Relaxed structures: P-6m2 TaN(11-20) on Cm AlGa3N4(010) [wurtzite (11-20)]

4 cells of TaN(11-20) on 1 of AlGa3N4(010), with [0001] along [001]; the film is strained by +1.2% and −5.0% in the plane and +0.9% along its normal. The learned potential PET-MAD placed the film on the substrate, for up to three pairs of terminations. DFT then relaxed up to 6 Å on each side of the interface, with the rest of the substrate held and the rest of the film rigid, and the same atoms of each slab alone.

The interface (12 Al, 36 Ga, 80 N and 32 Ta atoms), relaxed in r2SCAN+rVV10:
160
Lattice="5.4754 0 0 0.0009 10.2742 0 0 0 43.2" pbc="T T F"
N 0.877 0.645 6.794
N 0.904 5.853 6.837
N 2.712 8.364 6.85
N 2.756 3.216 6.902
Ga 2.538 5.029 7.044
Ga 2.558 10.172 7.047
Ga 1.083 2.449 7.059
Al 1.093 7.612 7.077
Ga 5.45 0.002 8.363
N 3.646 0.691 8.403
Al 3.665 2.589 8.395
N 5.436 3.203 8.413
Ga 5.462 5.155 8.363
N 3.65 5.781 8.405
Ga 3.67 7.72 8.374
N 0.036 8.324 8.428
Ga 2.737 0.014 10.02
N 0.9 0.633 9.983
Ga 0.919 2.582 10.021
N 2.783 3.173 10.002
Ga 2.731 5.136 10.014
N 0.909 5.814 9.988
Al 0.922 7.716 10.02
N 2.714 8.336 9.996
N 3.658 0.689 11.577
Al 3.653 2.587 11.577
N 5.441 3.205 11.577
Ga 0.01 5.158 11.577
N 3.652 5.774 11.577
Ga 3.652 7.718 11.577
N 0.042 8.312 11.577
Ga 0.001 10.273 11.577
Ga 2.747 0.021 13.158
N 0.914 0.637 13.158
Ga 0.914 2.581 13.158
N 2.779 3.175 13.158
Ga 2.738 5.136 13.158
N 0.921 5.827 13.158
Al 0.916 7.724 13.158
N 2.704 8.342 13.158
N 3.658 0.689 14.738
Al 3.653 2.587 14.738
N 5.441 3.205 14.738
Ga 0.01 5.158 14.738
N 3.652 5.774 14.738
Ga 3.652 7.718 14.738
N 0.042 8.312 14.738
Ga 0.001 10.273 14.738
Ga 2.747 0.021 16.319
N 0.914 0.637 16.319
Ga 0.914 2.581 16.319
N 2.779 3.175 16.319
Ga 2.738 5.136 16.319
N 0.921 5.827 16.319
Al 0.916 7.724 16.319
N 2.704 8.342 16.319
N 3.658 0.689 17.9
Al 3.653 2.587 17.9
N 5.441 3.205 17.9
Ga 0.01 5.158 17.9
N 3.652 5.774 17.9
Ga 3.652 7.718 17.9
N 0.042 8.312 17.9
Ga 0.001 10.273 17.9
Al 0.922 7.712 19.442
Ga 2.751 0.025 19.5
N 0.92 0.635 19.473
Ga 0.915 2.573 19.451
N 2.772 3.176 19.483
Ga 2.746 5.136 19.502
N 0.932 5.817 19.472
N 2.705 8.345 19.483
N 5.418 3.199 20.978
Ga 0.017 5.132 21.041
N 0.018 8.304 20.96
Ga 0.009 10.248 21.044
N 3.669 0.694 21.117
Al 3.639 2.602 21.07
N 3.662 5.785 21.121
Ga 3.647 7.735 21.064
Al 0.853 7.696 22.541
N 0.934 0.631 22.598
Ga 0.851 2.554 22.566
N 2.684 3.211 22.637
N 0.94 5.811 22.599
N 2.612 8.38 22.634
Ga 2.772 0.055 22.715
Ga 2.761 5.16 22.716
N 5.276 3.226 23.935
N 5.317 8.356 23.87
Al 3.592 2.703 24.179
Ga 0.239 4.989 24.205
Ga 3.595 7.816 24.157
Ga 0.248 10.108 24.209
N 3.392 0.804 24.499
N 3.408 5.853 24.525
Ta 2.018 1.116 26.187
Ta 4.781 1.163 26.227
N 3.377 2.793 26.199
Ta 2.014 6.25 26.192
Ta 4.779 6.289 26.242
N 3.378 7.913 26.244
N 0.704 2.635 26.42
N 0.695 7.771 26.42
N 3.403 0.208 27.638
Ta 2.033 3.608 27.646
Ta 4.78 3.628 27.634
N 3.401 5.341 27.644
Ta 4.78 8.766 27.639
N 0.668 0.191 27.668
N 0.668 5.328 27.671
Ta 2.031 8.746 27.652
Ta 2.038 1.063 29.14
Ta 4.773 1.066 29.143
N 3.409 2.793 29.128
Ta 2.037 6.199 29.143
Ta 4.772 6.202 29.148
N 3.408 7.931 29.133
N 0.667 2.787 29.155
N 0.666 7.924 29.157
N 0.668 0.207 30.621
N 3.404 0.203 30.622
Ta 2.037 3.636 30.618
Ta 4.774 3.635 30.616
N 0.669 5.342 30.623
N 3.404 5.338 30.623
Ta 2.037 8.774 30.619
Ta 4.774 8.774 30.617
Ta 2.037 1.07 32.101
Ta 4.775 1.07 32.101
N 0.666 2.773 32.097
N 3.404 2.773 32.097
Ta 2.037 6.207 32.101
Ta 4.775 6.207 32.101
N 0.666 7.91 32.097
N 3.404 7.91 32.097
N 0.667 0.216 33.56
N 3.405 0.216 33.56
Ta 2.038 3.639 33.568
Ta 4.776 3.639 33.568
N 0.668 5.353 33.56
N 3.405 5.353 33.56
Ta 2.039 8.776 33.568
Ta 4.776 8.776 33.568
Ta 2.039 1.054 35.077
Ta 4.776 1.054 35.077
N 0.668 2.775 35.08
N 3.405 2.775 35.08
Ta 2.039 6.191 35.077
Ta 4.777 6.191 35.077
N 0.668 7.912 35.08
N 3.406 7.912 35.08
N 0.67 0.136 36.393
N 3.408 0.136 36.393
N 0.671 5.273 36.393
N 3.408 5.273 36.393
Ta 2.039 3.757 36.453
Ta 4.777 3.757 36.453
Ta 2.04 8.894 36.453
Ta 4.777 8.894 36.453

The strained slab of P-6m2 TaN(11-20) alone (32 N and 32 Ta atoms), relaxed in r2SCAN+rVV10:
64
Lattice="5.4754 0 0 0.0009 10.2742 0 0 0 24" pbc="T T F"
Ta 2.023 1.143 6.897
Ta 4.76 1.143 6.897
Ta 2.023 6.28 6.897
Ta 4.761 6.28 6.897
N 0.654 2.651 6.964
N 3.392 2.651 6.964
N 0.654 7.788 6.964
N 3.392 7.788 6.964
N 0.654 0.161 8.294
N 3.391 0.161 8.294
Ta 2.023 3.595 8.278
Ta 4.761 3.595 8.278
N 0.654 5.298 8.294
N 3.392 5.298 8.294
Ta 2.023 8.732 8.278
Ta 4.761 8.732 8.278
Ta 2.023 1.036 9.781
Ta 4.761 1.036 9.781
N 0.654 2.763 9.782
N 3.392 2.763 9.782
Ta 2.023 6.174 9.781
Ta 4.761 6.174 9.781
N 0.654 7.901 9.782
N 3.392 7.901 9.782
N 0.654 0.181 11.261
N 3.392 0.181 11.261
Ta 2.023 3.612 11.255
Ta 4.76 3.612 11.255
N 0.654 5.318 11.261
N 3.392 5.318 11.261
Ta 2.023 8.749 11.255
Ta 4.761 8.749 11.255
Ta 2.023 1.045 12.74
Ta 4.761 1.045 12.74
N 0.652 2.748 12.735
N 3.39 2.748 12.735
Ta 2.024 6.182 12.74
Ta 4.761 6.182 12.74
N 0.653 7.886 12.735
N 3.391 7.886 12.735
N 0.653 0.191 14.198
N 3.391 0.191 14.198
Ta 2.025 3.615 14.207
Ta 4.762 3.615 14.207
N 0.654 5.328 14.198
N 3.392 5.328 14.198
Ta 2.025 8.752 14.207
Ta 4.763 8.752 14.207
Ta 2.025 1.029 15.716
Ta 4.763 1.029 15.716
N 0.654 2.751 15.719
N 3.392 2.751 15.719
Ta 2.026 6.166 15.716
Ta 4.763 6.166 15.716
N 0.655 7.888 15.719
N 3.392 7.888 15.719
N 0.657 0.112 17.032
N 3.394 0.112 17.032
N 0.657 5.249 17.032
N 3.395 5.249 17.032
Ta 2.026 3.733 17.092
Ta 4.763 3.733 17.092
Ta 2.026 8.87 17.092
Ta 4.764 8.87 17.092
